Relaxed structures from a DFT study of interstitial O near the interface of amorphous Al2O3 on amorphous InGaZn4O7

They can include metastable forms and reference structures, such as a clean host or a free molecule. Learned potentials proposed many of the starting structures, and made any amorphous part.

A periodic cell (Al104Ga22In22O311Zn88, charge -2), relaxed in HSE06:
547
Lattice="11 11 0 -11 11 0 0 0 25.5228" pbc="T T T"
Zn 0.721 1.421 0.097
O 5.531 14.837 0.15
Zn 3.593 15.316 0.07
Zn 3.408 4.423 0.156
O -2.438 7.788 0.163
Zn 0.535 12.366 0.158
Zn 2.414 17.827 0.153
O -2.451 18.711 0.244
Zn 5.053 8.698 0.323
Ga -4.477 11.652 0.304
Al -0.441 15.612 0.282
Al -0.359 4.642 0.35
Zn 2.185 7.029 0.411
Zn -0.503 7.948 0.43
Zn -5.921 8.89 0.377
O -3.916 9.846 0.503
Ga 6.646 11.49 0.481
O -5.558 15.46 0.484
Zn -0.471 18.824 0.46
O 7 9.725 0.551
In -3.445 5.9 0.666
O -7.877 8.762 0.726
O 3.174 8.878 0.781
In -3.659 16.718 0.825
O -5.012 7.298 1.388
O 5.909 7.29 1.386
Zn -2.407 13.188 1.433
Zn 8.658 13.306 1.358
O 2.996 16.584 1.442
O 2.886 5.668 1.509
O -7.081 12.793 1.52
O 3.958 12.865 1.648
O -0.502 1.567 1.749
O -0.542 12.553 1.855
O -3.205 3.983 2.039
In -3.286 8.552 2.048
O -4.208 12.328 2.038
O -0.184 4.514 2.139
O 0.826 7.654 2.119
In 7.706 8.437 2.105
O 6.894 12.355 2.086
O -3.245 14.848 2.118
O -0.249 15.531 2.105
In -5.363 14.137 2.204
In 5.758 14.196 2.24
O 0.757 18.588 2.158
Zn -6.535 6.564 2.326
Zn 4.441 6.509 2.369
Zn -8.692 8.843 2.518
Zn 1.307 16.716 2.479
Zn 1.286 5.751 2.633
O -2.391 6.645 2.572
Zn 2.368 8.92 2.622
O -2.713 17.497 2.649
Zn 10.663 10.884 2.673
Zn -0.295 10.911 2.802
O -9.344 10.675 2.931
Ga -7.937 11.957 2.891
O -1.495 9.396 2.957
Ga 3.056 11.995 3.015
O -1.487 20.337 2.953
Zn 0.336 2.788 3.133
O 1.681 10.705 3.065
Zn 0.316 13.844 3.113
O 4.867 4.884 3.328
O 4.904 15.905 3.265
Zn -0.57 7.724 3.54
In -2.062 4.847 3.609
O -7.245 7.921 3.593
O 3.781 7.925 3.636
O -4.077 9.579 3.647
O 6.949 9.604 3.635
In -2.098 15.778 3.631
Zn -0.48 18.754 3.643
O 2.192 2.433 3.727
O -6.65 11.001 3.791
O 4.39 11.053 3.839
Zn -4.722 11.608 3.766
Zn 6.311 11.65 3.837
O 2.179 13.489 3.756
O 5.581 13.559 4.328
Zn 5.291 8.933 4.428
Zn -5.778 8.974 4.405
O -5.556 13.513 4.359
O 1.928 16.487 4.404
O 1.943 5.461 4.475
In 3.452 3.845 4.599
Ga -2.388 10.019 4.596
Ga 8.643 10.021 4.582
In 3.437 14.919 4.557
O -0.794 3.395 4.677
O 10.276 11.192 4.711
O -0.781 14.401 4.701
Zn -5.233 5.739 4.801
O -0.738 11.156 4.809
Zn -5.221 16.71 4.825
O 0.913 8.395 4.876
O 0.939 19.449 4.929
O -1.047 6.316 5.025
Zn -9.918 10.417 4.971
O -1.07 17.332 4.988
Zn 2.6 7.312 5.084
Zn 1.038 10.347 5.127
Zn 2.598 18.319 5.06
O -3.419 5.027 5.266
O -3.365 11.443 5.325
O -3.419 15.98 5.327
O 7.68 11.431 5.359
O -4.662 7.378 5.567
O 6.367 7.364 5.562
In 0.37 4.827 5.742
Zn -6.772 11.526 5.657
Zn 4.236 11.463 5.723
In 0.379 15.861 5.715
O -2.086 8.638 5.784
O -2.058 19.657 5.795
Ga -2.884 6.869 5.894
Zn -1.596 12.551 5.928
Zn 9.416 12.56 5.902
Ga -2.852 17.858 5.883
O 4.629 15.652 6.043
O 4.623 4.639 6.084
O 5.082 9.738 6.188
O -5.981 9.761 6.178
O -8.628 11.211 6.177
O 2.382 11.216 6.224
In -4.587 14.213 6.168
In 6.44 14.233 6.158
In -0.261 7.953 6.593
In -0.243 19.013 6.641
O 1.765 3.562 6.686
O 1.772 14.598 6.677
O 3.246 18.704 6.839
O 3.236 7.726 6.86
Zn -4.419 10.819 6.871
Zn 6.621 10.81 6.897
Zn 1.49 1.641 7.029
O -5.671 12.464 7.008
O 5.358 12.464 7.004
Zn 1.493 12.678 7.016
O -2.84 13.44 7.146
O 8.186 13.476 7.133
Zn -5.693 8.135 7.2
Zn 5.309 8.116 7.209
O 0.544 6.162 7.424
Zn -8.219 9.593 7.404
O 0.543 17.184 7.401
Zn 2.746 9.584 7.465
O -0.325 1.439 7.6
O 0.743 9.41 7.587
O -0.313 12.469 7.613
O -2.283 6.912 7.726
O -2.275 17.912 7.726
O 0.8 20.363 7.715
Zn 4.668 16.146 7.929
Zn 4.669 5.12 7.962
Zn 2.303 6.793 8.249
O -4.762 15.041 8.195
O 6.237 15.059 8.165
Zn 2.298 17.822 8.247
O -4.259 9.678 8.427
Zn -1.306 2.854 8.543
Ga 1.955 3.823 8.53
O -5.402 6.772 8.529
O 5.594 6.76 8.538
O 6.758 9.677 8.454
Zn -1.319 13.863 8.543
Ga 1.961 14.844 8.523
Zn -6.781 12.18 8.572
Zn 4.229 12.194 8.568
Zn 0.035 10.833 8.657
Zn 0.044 21.829 8.676
Zn -3.7 5.639 8.816
Zn -4.021 13.367 8.797
Zn 6.987 13.389 8.786
Zn -3.698 16.628 8.809
O -7.175 10.3 8.918
O 3.83 10.311 8.929
O -8.463 13.107 8.901
O 2.551 13.129 8.898
Zn -0.756 16.732 8.942
Zn -0.759 5.726 8.959
O 3.1 5.113 9.113
In -2.704 8.533 9.101
In 8.307 8.52 9.114
O 3.115 16.126 9.099
O -2.224 4.475 9.344
O -2.218 15.477 9.345
O 0.381 4.001 9.428
O 0.392 15.029 9.426
O -1.51 10.123 9.7
O 9.486 10.121 9.71
O 2.4 7.711 9.892
O -5.329 12.412 9.932
O 5.682 12.423 9.923
O 2.426 18.684 9.915
Zn -5.308 10.255 10.088
Zn 5.694 10.253 10.093
O 8.553 13.046 10.081
O -2.452 13.051 10.082
O -0.518 7.1 10.295
O -9.837 10.974 10.295
O 1.171 10.967 10.271
O -0.525 18.104 10.286
O -3.459 7.117 10.405
Zn -5.48 7.289 10.39
Zn 5.528 7.279 10.401
O -3.459 18.105 10.411
In -8.16 9.61 10.677
In 2.847 9.613 10.694
Ga -2.437 11.377 10.822
Ga 8.551 11.373 10.823
In -8.852 12.691 10.993
In 2.149 12.695 10.978
Ga -2.574 3.685 11.107
Ga 1.116 7.25 11.087
Ga -2.585 14.685 11.11
Ga 1.108 18.252 11.082
Zn 3.476 5.106 11.228
O 4.764 8.847 11.248
O -6.234 8.857 11.242
Zn 3.476 16.117 11.21
Zn 0.403 4.403 11.391
Zn -0.223 9.961 11.401
O -3.834 10.406 11.375
O 7.155 10.409 11.392
Ga -5.602 13.472 11.4
Ga 5.406 13.476 11.394
O -4.399 14.892 11.379
O 6.61 14.894 11.366
Zn 0.398 15.408 11.386
Zn -0.232 20.954 11.402
O -7.302 14.182 11.489
O 3.708 14.19 11.498
Zn -2.01 6.969 11.715
Zn -2.012 17.956 11.719
O -7.51 11.31 11.814
O 3.49 11.32 11.819
O -1.404 4.934 11.853
O -6.049 6.151 11.943
O -1.411 15.933 11.857
O 4.95 6.142 11.952
O 1.204 8.811 12.048
O 1.194 19.809 12.045
O 1.719 5.755 12.076
O 1.713 16.761 12.074
O 0.721 2.656 12.159
O -1.205 11.432 12.163
O 9.776 11.415 12.177
O 0.73 13.663 12.152
O -1.59 8.662 12.653
O -1.596 19.645 12.657
Zn -4.523 5.31 12.779
Zn -4.533 16.296 12.804
O -2.523 2.648 12.908
O -2.541 13.633 12.902
Zn -6.265 7.865 12.977
Zn 4.735 7.854 12.984
Zn -3.256 9.595 13.026
Zn 7.745 9.582 13.033
Ga -0.808 1.957 13.113
O -5.379 12.638 13.143
O 5.637 12.638 13.138
Ga -0.81 12.979 13.119
Al -6.89 11.538 13.417
Al 4.122 11.538 13.421
O -2.991 6.251 13.613
O -3.003 17.239 13.635
Zn 0.026 8.576 13.698
Zn 0.025 19.582 13.699
Zn -1.325 5.292 13.805
Zn -1.33 16.296 13.811
O 3.021 7.532 13.904
O 3.016 18.553 13.893
Al 2.021 17.082 14.033
Al 2.026 6.066 14.06
O -4.651 8.346 14.101
O 6.337 8.322 14.119
Ga -3.883 13.413 14.13
Ga 7.125 13.426 14.125
Zn 1.571 13.706 14.141
Zn -6.687 14.237 14.123
Zn 4.322 14.257 14.078
Zn 1.553 2.716 14.163
O 2.746 15.442 14.23
O 2.748 4.43 14.266
O 0.249 6.68 14.257
O 4.23 9.994 14.346
O -7.837 12.664 14.268
O 3.19 12.672 14.278
O 6.199 15.074 14.335
O 0.235 17.681 14.252
O 0.178 1.267 14.44
O -0.411 3.775 14.413
O -6.769 10.003 14.35
O 0.2 12.254 14.413
O -0.45 14.746 14.393
O -4.818 15.059 14.364
O 7.224 10.619 14.63
O -3.782 10.658 14.616
O 1.244 9.633 14.832
O 1.241 20.646 14.829
Al -3.424 7.333 14.97
Al -8.143 8.94 14.959
Al 2.86 8.927 14.96
Al -3.437 18.318 14.995
Al -5.204 9.783 15.262
Al 5.79 9.759 15.271
Al 0.375 11.006 15.548
Al -10.624 11.013 15.565
O -1.955 7.846 15.84
O -3.204 12.892 15.786
O 7.799 12.879 15.78
O -1.98 18.85 15.872
O 1.839 5.995 16.021
O -1.278 10.434 15.959
O 9.728 10.435 15.98
Al -2.868 11.188 15.995
Al 8.128 11.172 16.003
O 4.36 16.704 15.992
O 1.85 17.023 15.99
Al -0.21 3.796 16.132
O 4.356 5.672 16.057
Al 0.218 6.715 16.079
Al -0.227 14.777 16.111
Al 2.984 15.445 16.133
Al -5.096 15.759 16.085
Al 5.907 15.788 16.051
Al 0.219 17.716 16.078
Al 2.974 4.42 16.19
O -4.178 6.388 16.223
O -6.412 14.221 16.196
O 4.615 14.246 16.157
O 1.512 14.264 16.242
O 1.512 3.248 16.296
O -4.17 17.357 16.252
O -0.879 5.438 16.606
O 3.179 8.431 16.604
O -7.823 8.456 16.609
O -5.666 11.174 16.579
O 5.356 11.162 16.559
O -0.886 16.428 16.584
O -4.627 8.914 16.694
O 6.322 8.873 16.716
O -3.589 4.168 16.956
Al -1.254 8.974 16.964
O 0.936 11.534 17.042
O -3.603 15.14 16.992
Al -1.26 19.975 16.987
O 0.345 8.199 17.078
O -10.048 11.528 17.059
Al 4.871 12.783 17.116
O 0.344 19.207 17.076
O -1.141 2.89 17.241
Al -6.159 12.776 17.177
O -1.134 13.863 17.235
Al 3.508 17.508 17.388
Al -2.441 5.37 17.542
Al 3.519 6.466 17.452
Al 1.648 12.994 17.502
Al 7.977 13.555 17.523
Al -2.454 16.364 17.534
Al 1.635 1.988 17.572
Al -3.03 13.53 17.555
O -3.255 11.021 17.736
O 7.745 10.958 17.737
Al 6.424 7.442 17.823
Al -4.564 7.467 17.782
Al 1.937 8.665 17.857
O 3.309 12.52 17.916
O 3.093 15.74 17.902
Al 1.929 19.696 17.872
O 3.075 4.707 17.982
Al 6.082 10.227 17.991
Al -4.909 10.252 17.99
O -7.707 12.528 18.017
O 6.198 13.337 18.208
O -4.833 13.338 18.267
O -5.972 6.579 18.414
O 5.032 6.541 18.472
O -3.21 6.601 18.56
O 2.434 7.202 18.641
O -3.226 17.565 18.588
O 2.4 18.196 18.603
O -1.504 9.435 18.659
O -1.484 20.426 18.691
O -8.789 10.067 18.916
O 2.232 10.056 18.855
O 1.13 13.936 18.886
O 1.086 2.928 18.956
Al -0.802 3.069 19.104
O -1.838 4.565 19.085
O -4.972 8.819 19.067
O 6.008 8.805 19.099
O -2.186 12.896 19.092
O 8.808 12.876 19.063
Al -0.764 14.065 19.089
O -1.811 15.555 19.064
Al -2.044 11.138 19.256
O 5.101 11.127 19.321
Al 8.948 11.121 19.25
Al 3.343 11.365 19.264
O -5.904 11.115 19.352
Al -7.667 11.354 19.363
Al 2.565 15.171 19.448
Al 2.518 4.18 19.555
Al 5.75 14.075 19.737
Al -5.281 14.057 19.802
O -4.522 4.67 20.021
Al -5.764 5.92 20.044
Al -0.968 8.498 20.04
O 3.956 14.07 20.044
O 1.132 5.314 20.069
Al -2.81 5.626 20.147
Al 5.211 5.903 20.11
O 0.759 8.432 20.138
O -4.543 15.648 20.104
O 1.206 16.25 20.064
Al -0.966 19.492 20.085
O -7.08 14.058 20.187
Al -2.767 16.578 20.154
O 0.761 19.418 20.212
Al 2.041 6.966 20.35
O -0.327 11.259 20.267
O 10.688 11.252 20.299
Al 2.085 17.925 20.32
O -1.613 6.974 20.436
Al 1.184 10.174 20.434
O -1.635 17.971 20.443
Al -5.91 8.6 20.549
Al -9.8 10.157 20.527
Al 5.073 8.622 20.589
O -3.242 10.794 20.553
O 7.762 10.814 20.563
O 3.633 16.54 20.596
O 3.586 5.546 20.657
O 2.453 11.447 20.799
O -0.514 3.051 20.939
O -7.627 8.27 20.909
Al -4.885 11.296 20.895
O -8.504 11.395 20.941
Al 6.109 11.353 20.873
O -0.404 14.025 20.898
O 3.353 8.305 20.986
O -5.065 7.127 21.15
O 5.884 7.133 21.211
O -5.152 12.997 21.218
O 5.873 13.06 21.162
Al 0.519 4.394 21.412
Al 0.699 15.282 21.413
O -1.464 9.177 21.603
O -1.527 20.139 21.648
Al -0.269 1.454 21.678
O -5.692 9.934 21.655
O 5.308 9.984 21.653
Al -0.295 12.453 21.68
Al -6.771 13.559 21.941
Al 4.139 13.669 21.85
O 2.115 3.81 22.038
O -2.617 5.558 22.002
O 2.385 14.674 22.034
O -2.487 16.459 21.991
O 1.85 6.655 22.141
O 1.928 17.595 22.101
Al -1.93 7.306 22.157
Al -2.575 10.47 22.222
Al 8.419 10.482 22.232
Al -1.918 18.231 22.179
O 0.961 10.092 22.363
O 0.889 21.107 22.45
Al 3.267 5.301 22.538
O -1.818 12.131 22.48
O 9.232 12.107 22.53
Al 3.383 16.314 22.5
Al 2.323 11.366 22.599
Al -7.964 8.01 22.686
Al 3.012 8.047 22.759
Al -8.722 11.327 22.813
O 3.945 12.154 22.795
O 4.789 15.072 22.796
O 1.006 1.699 22.931
O 1.022 12.654 22.926
O -6.416 15.003 22.924
O -0.236 4.838 22.965
O -3.309 7.926 22.99
O -4.156 11.22 23.037
O 6.838 11.319 22.985
O -7.098 12.16 23.018
O 0.224 15.685 23.027
O -6.708 6.805 23.102
Al 5.986 7.102 23.088
Al -4.95 7.179 23.072
O 7.691 7.71 23.12
O 4.225 6.781 23.184
O -0.53 7.503 23.243
O -0.509 18.44 23.225
Al -2.062 4.623 23.355
Al -0.357 9.308 23.361
O -7.706 9.708 23.377
Al -5.922 10.354 23.412
Al 5.065 10.563 23.368
O -3.643 14.277 23.429
O 7.59 14.379 23.392
Al -0.394 20.252 23.421
O 3.276 9.831 23.478
Al 7.897 12.659 23.531
Al -2.866 15.825 23.544
Al -3.124 12.627 23.581
Al 0.874 17.308 23.605
Al 0.832 6.379 23.663
Al 1.553 3.35 23.765
Al 1.539 14.402 23.775
O -1.982 9.93 23.857
O 8.937 9.878 23.887
O 5.794 8.812 24.049
Al 6.073 15.193 23.999
O -4.431 16.594 24.037
O 2.22 5.133 24.099
O -5.184 8.745 24.075
O 2.458 16.15 24.123
O 1.944 18.83 24.133
O -4.412 5.846 24.21
O 1.961 7.87 24.223
Al -5.206 14.811 24.272
Al -3.286 8.926 24.534
Al 7.708 8.802 24.579
O 2.925 13.741 24.747
Al -8.884 9.502 24.917
O -8.157 13.811 24.862
Al 2.12 9.581 24.982
O -8.811 11.327 25.004
O -5.445 13.164 24.952
O 0.289 3.226 25.084
O -1.957 4.807 25.132
O 0.31 9.53 25.073
O 5.036 11.388 25.074
O -2.076 15.832 25.142
O 0.297 20.444 25.117
O -6.129 10.86 25.186
Al -7.132 12.408 25.172
O 8.008 12.47 25.25
O 0.36 14.194 25.175
O -2.803 12.371 25.265
O 0.318 6.198 25.434
O 0.378 17.116 25.399
O 2.155 11.327 25.455
Al 3.597 12.358 25.5
